Relaxed structures from a DFT study of these cases:
- an inhibitor layer of (dimethylamino)trimethylsilane (bound by SiMe3(NMe2) → SiC5H14N* + ½ H2) on bare Cu(111)
- a full inhibitor layer of (dimethylamino)trimethylsilane (bound by SiMe3(NMe2) → SiC5H14N* + ½ H2) on bare Cu(111)

They can include metastable forms and reference structures, such as a clean host or a free molecule. Learned potentials proposed many of the starting structures, and made any amorphous part.

A slab (C15Cu108H42N3Si3), relaxed in r2SCAN+rVV10 with the first 54 atoms held:
171
Lattice="13.0813 0 0 -6.5407 11.3288 0 0 0 25" pbc="T T F"
Cu 2.907 0 6
Cu 7.267 0 6
Cu 11.628 0 6
Cu 0.727 1.259 6
Cu 5.087 1.259 6
Cu 9.448 1.259 6
Cu -1.454 2.518 6
Cu 2.907 2.518 6
Cu 7.267 2.518 6
Cu 0.727 3.776 6
Cu 5.087 3.776 6
Cu 9.448 3.776 6
Cu -1.454 5.035 6
Cu 2.907 5.035 6
Cu 7.267 5.035 6
Cu -3.634 6.294 6
Cu 0.727 6.294 6
Cu 5.087 6.294 6
Cu -1.454 7.553 6
Cu 2.907 7.553 6
Cu 7.267 7.553 6
Cu -3.634 8.811 6
Cu 0.727 8.811 6
Cu 5.087 8.811 6
Cu -5.814 10.07 6
Cu -1.453 10.07 6
Cu 2.907 10.07 6
Cu 1.454 0 8.056
Cu 5.814 0 8.056
Cu 10.174 0 8.056
Cu -0.727 1.259 8.056
Cu 3.634 1.259 8.056
Cu 7.994 1.259 8.056
Cu 1.454 2.518 8.056
Cu 5.814 2.518 8.056
Cu 10.174 2.518 8.056
Cu -0.727 3.776 8.056
Cu 3.634 3.776 8.056
Cu 7.994 3.776 8.056
Cu -2.907 5.035 8.056
Cu 1.454 5.035 8.056
Cu 5.814 5.035 8.056
Cu -0.727 6.294 8.056
Cu 3.634 6.294 8.056
Cu 7.994 6.294 8.056
Cu -2.907 7.553 8.056
Cu 1.454 7.553 8.056
Cu 5.814 7.553 8.056
Cu -5.087 8.811 8.056
Cu -0.727 8.811 8.056
Cu 3.634 8.811 8.056
Cu -2.907 10.07 8.056
Cu 1.454 10.07 8.056
Cu 5.814 10.07 8.056
Cu 2.183 1.232 10.107
Cu 6.551 1.225 10.128
Cu 10.901 1.246 10.075
Cu -0.01 2.514 10.078
Cu 4.353 2.51 10.075
Cu 8.724 2.524 10.101
Cu 2.169 3.768 10.088
Cu 6.529 3.763 10.085
Cu 10.868 3.768 10.118
Cu -0.017 5.026 10.085
Cu 4.345 5.026 10.09
Cu 8.717 5.007 10.118
Cu -2.193 6.276 10.08
Cu 2.167 6.281 10.093
Cu 6.533 6.276 10.079
Cu 4.353 7.539 10.084
Cu -4.353 7.559 10.109
Cu -0.003 7.556 10.101
Cu -2.193 8.81 10.114
Cu 2.155 8.792 10.112
Cu 6.547 8.818 10.125
Cu -4.388 10.053 10.127
Cu 0.008 10.07 10.115
Cu 4.354 10.057 10.073
Cu -2.183 11.299 10.112
Cu 2.152 11.315 10.121
Cu 6.552 11.299 10.128
Cu 9.46 1.24 12.081
Cu 0.712 1.275 12.099
Cu 5.064 1.281 12.092
Cu 2.894 2.513 12.111
Cu 7.252 2.522 12.101
Cu 11.627 2.5 12.103
Cu 0.713 3.776 12.116
Cu 5.068 3.778 12.119
Cu -1.461 5.017 12.125
Cu 2.892 5.015 12.139
Cu 7.241 5.019 12.125
Cu 0.718 6.268 12.124
Cu 5.059 6.276 12.126
Cu 9.439 6.28 12.109
Cu -1.482 7.491 12.085
Cu 2.888 7.524 12.124
Cu 7.246 7.5 12.074
Cu 5.058 8.78 12.107
Cu 2.933 10.04 12.087
Cu -1.396 10.052 12.147
Cu 5.067 11.323 12.115
Cu -3.644 8.839 12.223
Cu 0.69 8.803 12.215
Cu -3.622 11.303 12.152
Cu 7.288 0.033 12.334
Cu 7.198 10.081 12.315
Cu 9.433 3.753 12.358
C -0.11 9.72 13.979
C -4.011 9.861 14.015
H 7.57 7.772 14.194
H 2.487 9.727 14.173
H -1.175 9.907 14.204
H -3.563 10.838 14.252
H 0.82 1.938 14.416
H 8.407 2.576 14.418
C 9.276 3.238 14.375
H 7.544 5.325 14.369
N -5.434 9.869 14.431
H 4.545 1.111 14.545
H 10.188 2.666 14.535
H 0.107 8.758 14.471
H -3.434 9.123 14.59
N 0.709 10.803 14.57
H -0.828 4.104 14.655
H -2.23 6.981 14.704
H 11.486 0.213 14.771
H 5.71 2.397 14.765
C 7.233 8.542 14.905
H 2.406 1.485 15.036
H 6.147 8.476 14.975
C 2.015 10.294 14.993
C 1.338 1.462 15.257
C 5.225 1.562 15.278
N 9.157 4.314 15.27
H 2.676 11.116 15.255
C 7.849 4.904 15.355
H 7.088 4.163 15.628
C -1.044 4.065 15.73
Si -5.88 11.108 15.65
C 5.343 11.186 15.729
C -2.388 6.823 15.777
H 1.934 9.598 15.845
Si 6.456 0.334 15.924
H 7.684 8.3 15.878
H 4.883 10.219 15.943
H -1.116 3.015 16.023
H 4.616 1.969 16.091
H 1.174 2.099 16.132
H 7.829 5.713 16.088
H -3.267 7.397 16.081
H -0.183 4.498 16.247
Si -2.583 5.008 16.163
H -1.528 7.235 16.313
H 8.395 1.861 16.403
H 11.566 0.557 16.509
H -1.779 9.909 16.492
C 7.738 1.201 16.973
C -0.947 10.397 17.003
H -4.104 10.327 17.215
H -0.256 9.615 17.33
C -5.167 10.573 17.301
H 8.362 0.492 17.521
H 7.215 1.819 17.709
H 7.403 9.708 17.729
H -1.343 10.88 17.901
H 1.288 0.063 18.019
C 10.118 4.829 17.988
H 10.019 3.776 18.263
H 9.19 5.335 18.265
H -2.161 5.261 18.592
